Relaxed structures: Li2GaPTe

Films of Li2GaPTe with (110) faces were cut to different thicknesses. Each has the bulk's composition, and bare surfaces. Indices refer to the conventional cell of the ordered crystal (P4/mmm). The in-plane lattice was held at the bulk's, and all atoms relaxed.

The (110) surface of Li2GaPTe (P4/mmm), 5.1 Å film, relaxed in PBE (VASP):
10
Lattice="7.8026 0 0 0 5.1227 0 0 0 15.5614" pbc="T T F"
Te 0 2.561 6.264
P 3.901 0 6.543
Ga 3.901 2.561 6.612
Li 1.384 0 6.696
Li 6.418 0 6.696
Ga 3.901 0 8.95
Li 1.384 2.561 8.866
Li 6.418 2.561 8.866
P 3.901 2.561 9.018
Te 0 0 9.297

The (110) surface of Li2GaPTe (P4/mmm), 7.7 Å film, relaxed in PBE (VASP):
15
Lattice="7.8026 0 0 0 5.1227 0 0 0 18.1227" pbc="T T F"
Te 0 2.561 6.255
Li 1.383 0 6.567
Li 6.42 0 6.567
P 3.901 0 6.685
Ga 3.901 2.561 6.651
Te 0 0 9.061
Ga 3.901 0 9.061
Li 1.357 2.561 9.061
P 3.901 2.561 9.061
Li 6.446 2.561 9.061
P 3.901 0 11.438
Ga 3.901 2.561 11.472
Li 1.383 0 11.555
Li 6.42 0 11.555
Te 0 2.561 11.868

The (110) surface of Li2GaPTe (P4/mmm), 10.2 Å film, relaxed in PBE (VASP):
20
Lattice="7.8026 0 0 0 5.1227 0 0 0 20.6841" pbc="T T F"
Te 0 2.561 6.403
Li 1.43 0 6.511
P 3.901 0 6.5
Li 6.372 0 6.511
Ga 3.901 2.561 6.807
Ga 3.901 0 8.893
Li 1.426 2.561 8.889
Li 6.377 2.561 8.889
Te 0 0 9.238
P 3.901 2.561 9.249
P 3.901 0 11.435
Te 0 2.561 11.446
Li 1.426 0 11.795
Li 6.377 0 11.795
Ga 3.901 2.561 11.791
Ga 3.901 0 13.877
Li 1.43 2.561 14.173
P 3.901 2.561 14.184
Li 6.372 2.561 14.173
Te 0 0 14.281
